Relaxed surfaces of PdNb2Te6 (C2/m)

Miller indices refer to the conventional cell with roughly a = 20.3 Å, b = 3.7 Å, c = 9.1 Å, beta = 137.5°. A slab's termination, or an adsorbate's site, needn't be the most stable one. Unless it was free, the lattice is the bulk crystal's, which may come from another functional.

A (001) slab (4 Nb, 2 Pd and 12 Te atoms), relaxed in r2SCAN+rVV10:
18
Lattice="3.6885 0 0 1.8443 10.2815 0 0 0 25.1173" pbc="T T F"
Te 3.689 4.56 7.354
Te 1.844 1.315 8.032
Te 1.844 8.004 8.017
Nb 1.844 3.87 9.343
Nb 3.689 6.392 9.472
Pd 1.844 10.274 9.494
Te 3.689 2.322 10.846
Te 3.689 8.892 10.884
Te 1.844 5.696 11.422
Te 1.844 1.019 13.695
Te 1.844 8.105 14.234
Te 3.689 4.393 14.271
Nb 3.689 0.324 15.646
Pd 3.689 6.724 15.623
Nb 1.844 2.846 15.774
Te 1.844 5.401 17.085
Te 3.689 8.993 17.1
Te 3.689 2.156 17.763
